Relaxed structures from a DFT study of CH3CH(O)CH2NC adsorbed on Ni-terminated δ-Ni2Si(100) (axes b < a < c)

They can include metastable forms and reference structures, such as a clean host or a free molecule. Learned potentials proposed many of the starting structures, and made any amorphous part.

A slab (C4H6NNi48OSi24), relaxed in rev-vdW-DF2 with the first 32 atoms held:
84
Lattice="10.2355 0 0 -0.551 10.2207 0 0 0 25" pbc="T T F"
Ni 0.311 1.679 6
Ni 7.85 4.234 6
Ni 5.154 6.789 6
Ni 2.457 9.344 6
Ni 4.737 0.949 6.646
Ni 2.041 3.504 6.646
Ni 9.58 6.059 6.646
Ni 6.883 8.614 6.646
Si 9.008 0.055 6.872
Si 6.311 2.61 6.872
Si 3.615 5.165 6.872
Si 0.918 7.72 6.872
Si 2.542 1.332 7.232
Si -0.155 3.887 7.232
Si 7.384 6.443 7.232
Si 4.687 8.998 7.232
Ni 8.507 2.226 7.459
Ni 5.81 4.782 7.459
Ni 3.114 7.337 7.459
Ni 0.417 9.892 7.459
Ni 6.777 0.401 8.104
Ni 4.081 2.956 8.104
Ni 1.384 5.511 8.104
Ni 8.923 8.067 8.104
Ni 0.762 2.154 8.508
Ni 8.3 4.709 8.508
Ni 5.604 7.264 8.508
Ni 2.907 9.819 8.508
Ni 9.268 0.329 9.154
Ni 6.571 2.884 9.154
Ni 3.874 5.439 9.154
Ni 1.178 7.994 9.154
Si 7.132 8.88 9.247
Si 4.991 1.226 9.369
Si 2.3 3.783 9.36
Si 9.851 6.329 9.38
Si 8.739 2.481 9.771
Si 6.025 5.018 9.795
Si 3.321 7.568 9.8
Si 0.657 10.119 9.786
Ni 2.776 1.581 9.932
Ni 0.081 4.141 9.947
Ni 7.62 6.685 9.893
Ni 4.919 9.247 9.901
Ni 4.505 3.373 10.54
Ni 7.168 0.873 10.559
Ni 1.802 5.963 10.57
Ni 9.345 8.477 10.567
Ni 0.372 1.715 11.039
Ni 7.877 4.289 11.035
Ni 5.151 6.844 11.042
Ni 2.55 9.399 11.018
Ni 6.851 8.601 11.439
Ni 4.763 0.902 11.634
Ni 2.025 3.476 11.589
Ni 9.495 6.074 11.635
Si 9.043 0.064 11.919
Ni 8.492 2.239 12.191
Ni 5.763 4.746 12.218
Si 7.299 6.436 12.202
Si 4.702 8.968 12.246
Ni 0.448 9.836 12.214
Si 2.559 1.305 12.265
Si 6.251 2.53 12.327
Si -0.173 3.885 12.269
Si 3.529 5.094 12.282
Ni 2.989 7.289 12.279
Si 0.763 7.616 12.352
Ni 6.903 0.319 12.937
Ni 4.046 2.921 12.915
Ni 1.316 5.444 12.937
Ni 8.712 8.16 13.001
O 4.287 8.291 13.772
C 7.559 8.924 14.133
N 6.579 9.524 14.609
H 3.88 10.113 14.687
C 4.183 9.086 14.969
H 2.173 8.463 15.41
C 5.582 9.14 15.607
C 3.159 8.463 15.895
H 5.849 8.152 16.013
H 3.432 7.424 16.13
H 5.582 9.886 16.418
H 3.085 9.035 16.833

A slab (C4H6NNi48OSi24), relaxed in rev-vdW-DF2 with the first 32 atoms held:
84
Lattice="10.2355 0 0 -0.551 10.2207 0 0 0 25" pbc="T T F"
Ni 0.311 1.679 6
Ni 7.85 4.234 6
Ni 5.154 6.789 6
Ni 2.457 9.344 6
Ni 4.737 0.949 6.646
Ni 2.041 3.504 6.646
Ni 9.58 6.059 6.646
Ni 6.883 8.614 6.646
Si 9.008 0.055 6.872
Si 6.311 2.61 6.872
Si 3.615 5.165 6.872
Si 0.918 7.72 6.872
Si 2.542 1.332 7.232
Si -0.155 3.887 7.232
Si 7.384 6.443 7.232
Si 4.687 8.998 7.232
Ni 8.507 2.226 7.459
Ni 5.81 4.782 7.459
Ni 3.114 7.337 7.459
Ni 0.417 9.892 7.459
Ni 6.777 0.401 8.104
Ni 4.081 2.956 8.104
Ni 1.384 5.511 8.104
Ni 8.923 8.067 8.104
Ni 0.762 2.154 8.508
Ni 8.3 4.709 8.508
Ni 5.604 7.264 8.508
Ni 2.907 9.819 8.508
Ni 9.268 0.329 9.154
Ni 6.571 2.884 9.154
Ni 3.874 5.439 9.154
Ni 1.178 7.994 9.154
Si 4.991 1.229 9.329
Si 2.299 3.776 9.348
Si 9.838 6.328 9.322
Si 7.144 8.881 9.296
Si 8.72 2.467 9.796
Si 6.031 5.017 9.777
Si 3.347 7.567 9.794
Si 0.642 10.131 9.786
Ni 2.766 1.571 9.924
Ni 0.077 4.13 9.916
Ni 7.622 6.687 9.92
Ni 4.922 9.247 9.89
Ni 4.47 3.378 10.517
Ni 1.795 5.955 10.539
Ni 9.357 8.497 10.55
Ni 7.178 0.825 10.581
Ni 0.335 1.72 11.044
Ni 2.49 9.37 11.047
Ni 7.886 4.301 11.066
Ni 5.222 6.832 11.081
Ni 6.905 8.577 11.505
Ni 4.721 0.912 11.553
Ni 2.004 3.478 11.578
Ni 9.54 6.071 11.552
Si 8.957 0.019 12.152
Si 2.525 1.305 12.246
Ni 8.471 2.221 12.222
Si -0.187 3.899 12.245
Ni 5.736 4.705 12.167
Ni 3.102 7.297 12.233
Si 0.87 7.656 12.243
Si 4.686 8.971 12.185
Ni 0.398 9.869 12.228
Si 6.23 2.512 12.266
Si 3.521 5.077 12.31
Si 7.32 6.36 12.281
Ni 4.032 2.896 12.891
Ni 1.327 5.486 12.895
Ni 8.932 8.098 12.938
Ni 6.758 0.32 12.974
O 7.673 6.789 13.938
C 6.473 9.782 14.576
H 5.749 6.769 14.725
H 6.811 4.519 15.003
C 6.793 6.673 15.08
N 6.72 9.08 15.499
C 7.015 5.318 15.731
H 8.057 5.218 16.071
C 7.092 7.819 16.05
H 8.171 7.834 16.285
H 6.34 5.184 16.59
H 6.543 7.655 16.99

A slab (C4H6NNi48OSi24), relaxed in rev-vdW-DF2 with the first 32 atoms held:
84
Lattice="10.2355 0 0 -0.551 10.2207 0 0 0 25" pbc="T T F"
Ni 0.311 1.679 6
Ni 7.85 4.234 6
Ni 5.154 6.789 6
Ni 2.457 9.344 6
Ni 4.737 0.949 6.646
Ni 2.041 3.504 6.646
Ni 9.58 6.059 6.646
Ni 6.883 8.614 6.646
Si 9.008 0.055 6.872
Si 6.311 2.61 6.872
Si 3.615 5.165 6.872
Si 0.918 7.72 6.872
Si 2.542 1.332 7.232
Si -0.155 3.887 7.232
Si 7.384 6.443 7.232
Si 4.687 8.998 7.232
Ni 8.507 2.226 7.459
Ni 5.81 4.782 7.459
Ni 3.114 7.337 7.459
Ni 0.417 9.892 7.459
Ni 6.777 0.401 8.104
Ni 4.081 2.956 8.104
Ni 1.384 5.511 8.104
Ni 8.923 8.067 8.104
Ni 0.762 2.154 8.508
Ni 8.3 4.709 8.508
Ni 5.604 7.264 8.508
Ni 2.907 9.819 8.508
Ni 9.268 0.329 9.154
Ni 6.571 2.884 9.154
Ni 3.874 5.439 9.154
Ni 1.178 7.994 9.154
Si 4.996 1.217 9.323
Si 2.301 3.771 9.296
Si 9.833 6.339 9.329
Si 7.141 8.887 9.348
Si 8.74 2.457 9.794
Si 6.035 5.02 9.785
Si 3.327 7.578 9.796
Si 0.637 10.127 9.777
Ni 2.779 1.577 9.92
Ni 0.08 4.137 9.89
Ni 7.608 6.681 9.924
Ni 4.92 9.241 9.916
Ni 7.188 0.844 10.539
Ni 4.515 3.387 10.55
Ni 9.313 8.489 10.517
Ni 1.784 5.936 10.58
Ni 7.883 4.259 11.048
Ni 5.177 6.831 11.043
Ni 0.38 1.722 11.081
Ni 2.493 9.412 11.065
Ni 2.062 3.467 11.505
Ni 4.698 0.961 11.552
Ni 9.563 6.022 11.553
Ni 6.847 8.588 11.578
Ni 8.496 2.188 12.233
Si 6.264 2.546 12.243
Si -0.156 3.862 12.186
Ni 5.791 4.759 12.228
Si 3.564 5.13 12.151
Si 7.368 6.416 12.246
Ni 3.078 7.332 12.222
Si 4.655 9.01 12.245
Ni 0.343 9.816 12.167
Si 2.478 1.25 12.28
Si 0.837 7.623 12.264
Si 8.363 10.187 12.31
Ni 6.721 0.376 12.895
Ni 4.089 2.988 12.938
Ni 8.874 8.007 12.891
Ni 1.366 5.432 12.973
O 2.829 1.678 13.939
C 1.636 4.68 14.577
H 0.897 1.691 14.707
H 1.364 9.643 14.987
C 1.936 1.575 15.072
N 1.888 3.981 15.501
C 2.126 0.214 15.721
C 2.244 2.713 16.049
H 3.162 0.093 16.072
H 3.322 2.715 16.288
H 1.438 0.089 16.57
H 1.69 2.552 16.986

A slab (C4H6NNi48OSi24), relaxed in rev-vdW-DF2 with the first 32 atoms held:
84
Lattice="10.2355 0 0 -0.551 10.2207 0 0 0 25" pbc="T T F"
Ni 0.311 1.679 6
Ni 7.85 4.234 6
Ni 5.154 6.789 6
Ni 2.457 9.344 6
Ni 4.737 0.949 6.646
Ni 2.041 3.504 6.646
Ni 9.58 6.059 6.646
Ni 6.883 8.614 6.646
Si 9.008 0.055 6.872
Si 6.311 2.61 6.872
Si 3.615 5.165 6.872
Si 0.918 7.72 6.872
Si 2.542 1.332 7.232
Si -0.155 3.887 7.232
Si 7.384 6.443 7.232
Si 4.687 8.998 7.232
Ni 8.507 2.226 7.459
Ni 5.81 4.782 7.459
Ni 3.114 7.337 7.459
Ni 0.417 9.892 7.459
Ni 6.777 0.401 8.104
Ni 4.081 2.956 8.104
Ni 1.384 5.511 8.104
Ni 8.923 8.067 8.104
Ni 0.762 2.154 8.508
Ni 8.3 4.709 8.508
Ni 5.604 7.264 8.508
Ni 2.907 9.819 8.508
Ni 9.268 0.329 9.154
Ni 6.571 2.884 9.154
Ni 3.874 5.439 9.154
Ni 1.178 7.994 9.154
Si 7.139 8.876 9.268
Si 4.991 1.235 9.371
Si 2.304 3.778 9.36
Si 9.84 6.327 9.357
Si 8.717 2.479 9.787
Si 6.032 5.006 9.793
Si 3.341 7.565 9.794
Si 0.66 10.14 9.769
Ni 2.784 1.583 9.947
Ni 0.078 4.135 9.93
Ni 7.62 6.684 9.919
Ni 4.92 9.247 9.886
Ni 1.782 5.953 10.535
Ni 9.367 8.485 10.544
Ni 7.159 0.842 10.572
Ni 4.519 3.409 10.577
Ni 0.338 1.738 11.037
Ni 7.886 4.336 11.026
Ni 5.211 6.783 11.048
Ni 2.506 9.374 11.035
Ni 6.862 8.558 11.465
Ni 4.751 0.876 11.624
Ni 2.003 3.477 11.586
Ni 9.552 6.082 11.617
Si 9.002 0.085 11.915
Ni 8.444 2.253 12.208
Ni 3.083 7.284 12.209
Si 4.672 8.925 12.18
Ni 0.419 9.874 12.184
Si 2.535 1.307 12.269
Si 6.211 2.464 12.335
Si -0.191 3.905 12.265
Ni 5.759 4.672 12.313
Si 3.537 5.067 12.253
Si 7.398 6.42 12.302
Si 0.85 7.656 12.332
Ni 4.008 2.883 12.935
Ni 1.352 5.471 12.909
Ni 8.842 8.171 12.909
Ni 6.871 0.196 13.006
O 6.86 5.79 13.804
C 7.095 9.33 14.187
N 7.807 8.377 14.557
H 5.035 7.69 14.772
H 4.5 6.008 14.991
C 6.639 6.264 15.146
C 5.219 6.764 15.337
C 7.701 7.311 15.546
H 8.69 6.841 15.622
H 6.811 5.388 15.798
H 5.035 6.96 16.404
H 7.423 7.734 16.524

A slab (C4H6NNi48OSi24), relaxed in rev-vdW-DF2 with the first 32 atoms held:
84
Lattice="10.2355 0 0 -0.551 10.2207 0 0 0 25" pbc="T T F"
Ni 0.311 1.679 6
Ni 7.85 4.234 6
Ni 5.154 6.789 6
Ni 2.457 9.344 6
Ni 4.737 0.949 6.646
Ni 2.041 3.504 6.646
Ni 9.58 6.059 6.646
Ni 6.883 8.614 6.646
Si 9.008 0.055 6.872
Si 6.311 2.61 6.872
Si 3.615 5.165 6.872
Si 0.918 7.72 6.872
Si 2.542 1.332 7.232
Si -0.155 3.887 7.232
Si 7.384 6.443 7.232
Si 4.687 8.998 7.232
Ni 8.507 2.226 7.459
Ni 5.81 4.782 7.459
Ni 3.114 7.337 7.459
Ni 0.417 9.892 7.459
Ni 6.777 0.401 8.104
Ni 4.081 2.956 8.104
Ni 1.384 5.511 8.104
Ni 8.923 8.067 8.104
Ni 0.762 2.154 8.508
Ni 8.3 4.709 8.508
Ni 5.604 7.264 8.508
Ni 2.907 9.819 8.508
Ni 9.268 0.329 9.154
Ni 6.571 2.884 9.154
Ni 3.874 5.439 9.154
Ni 1.178 7.994 9.154
Si 4.996 1.218 9.325
Si 2.304 3.769 9.29
Si 9.833 6.341 9.326
Si 7.14 8.887 9.348
Si 8.741 2.456 9.791
Si 6.036 5.022 9.784
Si 3.324 7.577 9.799
Si 0.637 10.125 9.78
Ni 2.779 1.573 9.924
Ni 0.082 4.139 9.877
Ni 7.607 6.682 9.922
Ni 4.917 9.24 9.917
Ni 7.188 0.844 10.54
Ni 4.514 3.39 10.542
Ni 9.314 8.49 10.52
Ni 1.784 5.934 10.588
Ni 7.883 4.254 11.046
Ni 5.172 6.83 11.045
Ni 0.379 1.717 11.078
Ni 2.487 9.409 11.075
Ni 2.07 3.466 11.497
Ni 9.559 6.022 11.547
Ni 4.688 0.962 11.553
Ni 6.844 8.586 11.577
Ni 8.5 2.181 12.236
Si 6.272 2.545 12.231
Si -0.161 3.856 12.156
Ni 5.791 4.757 12.222
Si 3.564 5.128 12.167
Si 7.363 6.413 12.242
Ni 3.072 7.326 12.232
Si 4.652 9.006 12.244
Ni 0.339 9.81 12.186
Si 2.45 1.251 12.292
Si 0.833 7.612 12.276
Si 8.357 10.181 12.312
Ni 6.715 0.374 12.893
Ni 4.107 2.989 12.933
Ni 8.87 8.001 12.891
Ni 1.358 5.407 12.981
O 2.85 1.757 13.91
C 1.346 4.483 14.521
H 0.936 9.808 14.91
H 0.358 1.839 15.053
H 2.688 9.673 15.201
C 2.489 1.478 15.278
N 1.327 3.638 15.358
C 1.776 10.206 15.504
C 1.206 2.239 15.641
H 3.323 1.874 15.881
H 1.584 9.999 16.568
H 0.991 2.09 16.71
